Relaxed structures: Ni7GaP2

One point defect at a time was put into Ni7GaP2: P vacancy; Ni vacancy (12-fold site); Ni vacancy (10-fold site). The perfect cell has 50 atoms. Its lattice was held, and the atoms relaxed.

Ni7GaP2 (I4/mmm), relaxed in PBEsol:
{"group": "I4/mmm", "cell": {"a": 3.599, "c": 17.467}, "sites": [["Ga", "2b", 0, 0, 0.5], ["Ni", "2a", 0, 0, 0], ["Ni", "4d", 0, 0.5, 0.25], ["Ni", "8g", 0, 0.5, 0.1009], ["P", "4e", 0, 0, 0.1723]]}

A neutral P vacancy in Ni7GaP2 (I4/mmm), 50-atom cell, relaxed in r2SCAN:
{"group": "I4", "cell": {"a": 8.064, "c": 17.539}, "sites": [["Ga", "2a", 0, 0, 0.0989], ["Ga", "8c", 0.0988, 0.7016, 0.5989], ["Ni", "2a", 0, 0, 0.5998], ["Ni", "4b", 0, 0.5, 0.2018], ["Ni", "4b", 0, 0.5, 0.3508], ["Ni", "4b", 0, 0.5, 0.4989], ["Ni", "8c", 0.097, 0.1911, 0.4974], ["Ni", "8c", 0.0974, 0.2017, 0.8511], ["Ni", "8c", 0.0974, 0.202, 0.9988], ["Ni", "8c", 0.0991, 0.1968, 0.3501], ["Ni", "8c", 0.0998, 0.2002, 0.1997], ["Ni", "8c", 0.1009, 0.201, 0.7018], ["Ni", "8c", 0.1019, 0.6986, 0.0991], ["P", "2a", 0, 0, 0.7725], ["P", "8c", 0.0987, 0.703, 0.2735], ["P", "8c", 0.1082, 0.6976, 0.929]]}

A neutral P vacancy in Ni7GaP2 (I4/mmm), 50-atom cell, relaxed in PBEsol:
{"group": "I4", "cell": {"a": 8.048, "c": 17.467}, "sites": [["Ga", "2a", 0, 0, 0.0989], ["Ga", "8c", 0.0988, 0.7016, 0.5989], ["Ni", "2a", 0, 0, 0.5998], ["Ni", "4b", 0, 0.5, 0.2019], ["Ni", "4b", 0, 0.5, 0.3508], ["Ni", "4b", 0, 0.5, 0.4987], ["Ni", "8c", 0.0969, 0.1907, 0.4971], ["Ni", "8c", 0.0975, 0.2019, 0.9986], ["Ni", "8c", 0.0976, 0.2017, 0.8511], ["Ni", "8c", 0.0987, 0.1962, 0.3505], ["Ni", "8c", 0.0998, 0.2002, 0.1999], ["Ni", "8c", 0.1008, 0.201, 0.7019], ["Ni", "8c", 0.1021, 0.6985, 0.099], ["P", "2a", 0, 0, 0.7728], ["P", "8c", 0.0987, 0.7031, 0.2737], ["P", "8c", 0.1079, 0.6977, 0.9288]]}

A neutral Ni vacancy (12-fold site) in Ni7GaP2 (I4/mmm), 50-atom cell, relaxed in r2SCAN:
{"group": "I4/m", "cell": {"a": 8.064, "c": 17.539}, "sites": [["Ga", "2b", 0, 0, 0.5], ["Ga", "8h", 0.0991, 0.7021, 0], ["Ni", "4d", 0, 0.5, 0.25], ["Ni", "8g", 0, 0.5, 0.1005], ["Ni", "8h", 0.1008, 0.6998, 0.5], ["Ni", "16i", 0.1002, 0.2008, 0.0996], ["Ni", "16i", 0.1003, 0.1993, 0.2497], ["Ni", "16i", 0.1003, 0.2004, 0.3995], ["P", "4e", 0, 0, 0.1701], ["P", "16i", 0.0998, 0.7001, 0.3279]]}

A neutral Ni vacancy (12-fold site) in Ni7GaP2 (I4/mmm), 50-atom cell, relaxed in PBEsol:
{"group": "I4/m", "cell": {"a": 8.048, "c": 17.467}, "sites": [["Ga", "2b", 0, 0, 0.5], ["Ga", "8h", 0.0991, 0.7025, 0], ["Ni", "4d", 0, 0.5, 0.25], ["Ni", "8g", 0, 0.5, 0.1006], ["Ni", "8h", 0.1006, 0.6998, 0.5], ["Ni", "16i", 0.1, 0.2006, 0.0997], ["Ni", "16i", 0.1003, 0.1993, 0.2498], ["Ni", "16i", 0.1004, 0.2004, 0.3993], ["P", "4e", 0, 0, 0.1705], ["P", "16i", 0.0999, 0.7, 0.3277]]}

A neutral Ni vacancy (10-fold site) in Ni7GaP2 (I4/mmm), 50-atom cell, relaxed in r2SCAN:
{"group": "I-4", "cell": {"a": 8.064, "c": 17.539}, "sites": [["Ga", "2b", 0, 0, 0.5], ["Ga", "8g", 0.1011, 0.7012, 0.0005], ["Ni", "2a", 0, 0, 0], ["Ni", "2c", 0, 0.5, 0.25], ["Ni", "4f", 0, 0.5, 0.1009], ["Ni", "4f", 0, 0.5, 0.5986], ["Ni", "8g", 0.0977, 0.2014, 0.8985], ["Ni", "8g", 0.0985, 0.1976, 0.7499], ["Ni", "8g", 0.0992, 0.2009, 0.1011], ["Ni", "8g", 0.0998, 0.2019, 0.6016], ["Ni", "8g", 0.0999, 0.7011, 0.4996], ["Ni", "8g", 0.1024, 0.1986, 0.3985], ["Ni", "8g", 0.1045, 0.2015, 0.2497], ["P", "4e", 0, 0, 0.1726], ["P", "8g", 0.0981, 0.7022, 0.3278], ["P", "8g", 0.0982, 0.6944, 0.6737]]}

A neutral Ni vacancy (10-fold site) in Ni7GaP2 (I4/mmm), 50-atom cell, relaxed in PBEsol:
{"group": "I-4", "cell": {"a": 8.048, "c": 17.467}, "sites": [["Ga", "2b", 0, 0, 0.5], ["Ga", "8g", 0.1013, 0.7013, 0.0006], ["Ni", "2a", 0, 0, 0], ["Ni", "2c", 0, 0.5, 0.25], ["Ni", "4f", 0, 0.5, 0.101], ["Ni", "4f", 0, 0.5, 0.5984], ["Ni", "8g", 0.0978, 0.2018, 0.8984], ["Ni", "8g", 0.0988, 0.1971, 0.75], ["Ni", "8g", 0.0992, 0.201, 0.1013], ["Ni", "8g", 0.0995, 0.2019, 0.6019], ["Ni", "8g", 0.0996, 0.7015, 0.4994], ["Ni", "8g", 0.1032, 0.1982, 0.398], ["Ni", "8g", 0.1046, 0.2014, 0.2496], ["P", "4e", 0, 0, 0.1725], ["P", "8g", 0.0973, 0.6926, 0.6746], ["P", "8g", 0.0977, 0.7021, 0.3277]]}
